Relaxed structures from a DFT study of CH2C(O)CHC(C)O adsorbed on Ru(10-11)

They can include metastable forms and reference structures, such as a clean host or a free molecule. Learned potentials proposed many of the starting structures, and made any amorphous part.

A slab (C5H3O2Ru56), relaxed in rev-vdW-DF2 with the first 28 atoms held:
66
Lattice="9.7555 0 0 -4.8777 9.4871 0 0 0 22.5" pbc="T T F"
Ru 3.493 0 6
Ru 8.371 1.355 6
Ru 3.493 2.711 6
Ru -1.385 4.066 6
Ru 3.493 5.421 6
Ru -1.385 6.777 6
Ru 3.493 8.132 6
Ru 0.866 0 6.343
Ru 5.743 1.355 6.343
Ru 0.866 2.711 6.343
Ru 5.744 4.066 6.343
Ru 0.866 5.421 6.343
Ru 5.744 6.777 6.343
Ru 0.866 8.132 6.343
Ru 7.241 0 8.058
Ru 2.363 1.355 8.058
Ru 7.241 2.711 8.058
Ru 2.363 4.066 8.058
Ru -2.515 5.421 8.058
Ru 2.363 6.777 8.058
Ru -2.515 8.132 8.058
Ru 4.614 0 8.401
Ru -0.264 1.355 8.401
Ru 4.614 2.711 8.401
Ru -0.264 4.066 8.401
Ru 4.614 5.421 8.401
Ru -0.264 6.777 8.401
Ru 4.614 8.132 8.401
Ru 1.236 0.001 10.149
Ru 6.104 1.349 10.142
Ru 1.224 2.727 10.132
Ru 6.085 4.064 10.148
Ru 6.097 6.776 10.13
Ru 1.205 8.142 10.137
Ru 1.205 5.426 10.154
Ru 8.347 0 10.463
Ru 3.455 1.359 10.474
Ru -1.4 2.724 10.477
Ru 3.452 4.08 10.474
Ru -1.409 5.409 10.501
Ru 3.483 6.797 10.498
Ru -1.415 8.128 10.48
Ru 4.992 0.012 12.129
Ru 4.97 2.703 12.122
Ru 5 5.403 12.125
Ru 0.129 6.811 12.135
Ru 0.159 1.394 12.152
Ru 0.106 4.124 12.233
Ru 5.025 8.095 12.201
Ru 2.406 2.758 12.424
Ru 2.365 5.45 12.42
Ru -2.523 6.721 12.404
Ru 7.216 1.346 12.534
Ru 7.18 4.103 12.479
Ru 2.355 8.108 12.493
Ru -2.489 9.452 12.487
C 3.654 9.463 13.313
O 7.801 2.782 14.041
C -0.061 0.372 14.068
O -3.928 8.935 14.131
C -0.615 2.911 14.226
C 0.255 1.749 14.34
C -0.072 4.223 14.432
H -0.783 4.996 14.731
H 1.232 1.926 14.806
H 0.897 4.278 14.937

A slab (C5H3O2Ru56), relaxed in rev-vdW-DF2 with the first 28 atoms held:
66
Lattice="9.7555 0 0 -4.8777 9.4871 0 0 0 22.5" pbc="T T F"
Ru 3.493 0 6
Ru 8.371 1.355 6
Ru 3.493 2.711 6
Ru -1.385 4.066 6
Ru 3.493 5.421 6
Ru -1.385 6.777 6
Ru 3.493 8.132 6
Ru 0.866 0 6.343
Ru 5.743 1.355 6.343
Ru 0.866 2.711 6.343
Ru 5.744 4.066 6.343
Ru 0.866 5.421 6.343
Ru 5.744 6.777 6.343
Ru 0.866 8.132 6.343
Ru 7.241 0 8.058
Ru 2.363 1.355 8.058
Ru 7.241 2.711 8.058
Ru 2.363 4.066 8.058
Ru -2.515 5.421 8.058
Ru 2.363 6.777 8.058
Ru -2.515 8.132 8.058
Ru 4.614 0 8.401
Ru -0.264 1.355 8.401
Ru 4.614 2.711 8.401
Ru -0.264 4.066 8.401
Ru 4.614 5.421 8.401
Ru -0.264 6.777 8.401
Ru 4.614 8.132 8.401
Ru 6.1 1.368 10.135
Ru 6.101 4.065 10.125
Ru 1.234 8.149 10.12
Ru 1.229 2.715 10.155
Ru 1.232 5.422 10.151
Ru 6.098 6.787 10.162
Ru -3.664 9.486 10.154
Ru 8.348 0.019 10.478
Ru 3.462 1.347 10.489
Ru -1.4 2.722 10.492
Ru 3.482 4.063 10.479
Ru -1.406 5.419 10.47
Ru 3.481 6.774 10.475
Ru -1.417 8.129 10.489
Ru 5.033 0.006 12.133
Ru 5.001 2.709 12.136
Ru 5.013 5.411 12.133
Ru 4.974 8.124 12.144
Ru 0.112 1.321 12.152
Ru 0.168 6.802 12.179
Ru 0.18 4.053 12.28
Ru 2.433 5.461 12.428
Ru 2.337 8.127 12.417
Ru -2.528 9.48 12.412
Ru 7.196 1.331 12.512
Ru 2.391 2.676 12.466
Ru 7.239 4.034 12.48
Ru -2.526 6.855 12.531
C -1.008 5.51 13.185
O 8.77 1.685 13.987
C -0.78 2.992 14.259
C -1.86 5.221 14.332
C 0.585 3.466 14.357
H 1.318 2.651 14.536
C -1.951 3.811 14.623
O -2.652 6.203 14.663
H 0.765 4.351 14.973
H 7.049 3.394 15.29

A slab (C5H3O2Ru56), relaxed in rev-vdW-DF2 with the first 28 atoms held:
66
Lattice="9.7555 0 0 -4.8777 9.4871 0 0 0 22.5" pbc="T T F"
Ru 3.493 0 6
Ru 8.371 1.355 6
Ru 3.493 2.711 6
Ru -1.385 4.066 6
Ru 3.493 5.421 6
Ru -1.385 6.777 6
Ru 3.493 8.132 6
Ru 0.866 0 6.343
Ru 5.743 1.355 6.343
Ru 0.866 2.711 6.343
Ru 5.744 4.066 6.343
Ru 0.866 5.421 6.343
Ru 5.744 6.777 6.343
Ru 0.866 8.132 6.343
Ru 7.241 0 8.058
Ru 2.363 1.355 8.058
Ru 7.241 2.711 8.058
Ru 2.363 4.066 8.058
Ru -2.515 5.421 8.058
Ru 2.363 6.777 8.058
Ru -2.515 8.132 8.058
Ru 4.614 0 8.401
Ru -0.264 1.355 8.401
Ru 4.614 2.711 8.401
Ru -0.264 4.066 8.401
Ru 4.614 5.421 8.401
Ru -0.264 6.777 8.401
Ru 4.614 8.132 8.401
Ru 6.12 1.362 10.144
Ru 1.205 2.708 10.139
Ru 6.11 4.081 10.123
Ru 6.083 6.799 10.112
Ru 1.23 8.124 10.145
Ru 1.23 0.008 10.156
Ru 1.203 5.431 10.153
Ru 8.344 0.002 10.486
Ru 3.473 1.356 10.466
Ru 8.348 2.714 10.484
Ru 3.482 4.058 10.488
Ru -1.42 5.437 10.493
Ru 3.462 6.77 10.476
Ru -1.412 8.134 10.49
Ru 0.109 1.346 12.147
Ru 0.133 4.051 12.135
Ru 5.016 5.446 12.122
Ru 4.992 8.145 12.135
Ru 5.021 2.797 12.182
Ru 0.116 6.756 12.185
Ru 0.163 9.439 12.18
Ru 7.238 4.11 12.41
Ru 2.348 5.412 12.416
Ru 2.403 8.081 12.439
Ru 7.256 1.388 12.492
Ru 2.346 2.761 12.473
Ru -2.582 6.748 12.472
Ru -2.499 9.478 12.608
C 3.727 1.451 13.244
O -1.149 7.059 13.995
C 4.843 1.025 14.071
O 5.902 1.875 14.149
C -1.254 8.37 14.332
C 0.02 9.114 14.368
C -2.496 8.909 14.762
H 0.873 8.671 14.89
H -3.296 8.201 14.985
H 2.396 0.333 15.362

A slab (C5H3O2Ru56), relaxed in rev-vdW-DF2 with the first 28 atoms held:
66
Lattice="9.7555 0 0 -4.8777 9.4871 0 0 0 22.5" pbc="T T F"
Ru 3.493 0 6
Ru 8.371 1.355 6
Ru 3.493 2.711 6
Ru -1.385 4.066 6
Ru 3.493 5.421 6
Ru -1.385 6.777 6
Ru 3.493 8.132 6
Ru 0.866 0 6.343
Ru 5.743 1.355 6.343
Ru 0.866 2.711 6.343
Ru 5.744 4.066 6.343
Ru 0.866 5.421 6.343
Ru 5.744 6.777 6.343
Ru 0.866 8.132 6.343
Ru 7.241 0 8.058
Ru 2.363 1.355 8.058
Ru 7.241 2.711 8.058
Ru 2.363 4.066 8.058
Ru -2.515 5.421 8.058
Ru 2.363 6.777 8.058
Ru -2.515 8.132 8.058
Ru 4.614 0 8.401
Ru -0.264 1.355 8.401
Ru 4.614 2.711 8.401
Ru -0.264 4.066 8.401
Ru 4.614 5.421 8.401
Ru -0.264 6.777 8.401
Ru 4.614 8.132 8.401
Ru 6.1 1.362 10.147
Ru 1.223 2.716 10.141
Ru 6.115 4.077 10.142
Ru 6.086 6.776 10.135
Ru 1.221 8.139 10.129
Ru 1.214 0.007 10.162
Ru 1.227 5.425 10.161
Ru 8.354 0.022 10.495
Ru 3.465 1.351 10.472
Ru -1.383 2.712 10.49
Ru 3.468 4.062 10.466
Ru -1.399 5.414 10.47
Ru 3.467 6.781 10.477
Ru -1.412 8.129 10.49
Ru 5.017 0.009 12.128
Ru 4.981 2.723 12.119
Ru 5.016 5.412 12.123
Ru 4.995 8.112 12.139
Ru 0.123 1.322 12.195
Ru 0.157 4.078 12.233
Ru 0.127 6.776 12.193
Ru 2.408 2.708 12.419
Ru 2.419 5.452 12.43
Ru 2.321 8.129 12.414
Ru -2.505 9.464 12.421
Ru 7.191 1.306 12.478
Ru 7.225 4.094 12.526
Ru -2.531 6.827 12.464
C -1.184 5.519 13.309
O 7.803 2.653 14.001
C -0.6 2.615 14.195
C 0.017 1.319 14.361
C 0.119 3.85 14.421
C -0.632 5.145 14.643
H 9.099 0.528 14.705
H 0.984 1.321 14.875
H 1.045 3.752 14.999
O -0.631 5.785 15.678

A slab (C5H3O2Ru56), relaxed in rev-vdW-DF2 with the first 28 atoms held:
66
Lattice="9.7555 0 0 -4.8777 9.4871 0 0 0 22.5" pbc="T T F"
Ru 3.493 0 6
Ru 8.371 1.355 6
Ru 3.493 2.711 6
Ru -1.385 4.066 6
Ru 3.493 5.421 6
Ru -1.385 6.777 6
Ru 3.493 8.132 6
Ru 0.866 0 6.343
Ru 5.743 1.355 6.343
Ru 0.866 2.711 6.343
Ru 5.744 4.066 6.343
Ru 0.866 5.421 6.343
Ru 5.744 6.777 6.343
Ru 0.866 8.132 6.343
Ru 7.241 0 8.058
Ru 2.363 1.355 8.058
Ru 7.241 2.711 8.058
Ru 2.363 4.066 8.058
Ru -2.515 5.421 8.058
Ru 2.363 6.777 8.058
Ru -2.515 8.132 8.058
Ru 4.614 0 8.401
Ru -0.264 1.355 8.401
Ru 4.614 2.711 8.401
Ru -0.264 4.066 8.401
Ru 4.614 5.421 8.401
Ru -0.264 6.777 8.401
Ru 4.614 8.132 8.401
Ru 6.092 1.357 10.14
Ru 6.103 4.068 10.115
Ru 1.212 5.436 10.134
Ru 1.223 8.133 10.128
Ru 1.226 0.006 10.174
Ru 1.214 2.721 10.155
Ru 6.11 6.776 10.165
Ru 8.375 0.001 10.515
Ru 3.459 1.367 10.479
Ru 8.364 2.696 10.49
Ru 3.466 4.073 10.489
Ru -1.407 5.429 10.471
Ru 3.481 6.803 10.481
Ru -1.407 8.154 10.482
Ru 5.017 0.009 12.133
Ru 5.002 2.713 12.132
Ru 0.103 4.103 12.144
Ru 0.134 6.786 12.125
Ru 0.091 1.381 12.195
Ru 4.999 5.418 12.209
Ru 5.07 8.119 12.218
Ru 7.193 1.387 12.404
Ru 2.363 2.767 12.417
Ru 7.191 4.076 12.408
Ru -2.443 6.713 12.439
Ru 2.464 0.048 12.485
Ru 2.337 5.369 12.474
Ru 2.335 8.174 12.496
C 3.713 6.585 13.322
C 3.837 7.718 14.234
C 0.773 0.097 14.424
C -0.088 1.254 14.378
C 5.214 8.195 14.384
O 2.087 0.259 14.474
O 2.766 8.38 14.572
H 8.637 1.082 14.716
H -3.804 7.469 14.749
H 0.368 2.157 14.798
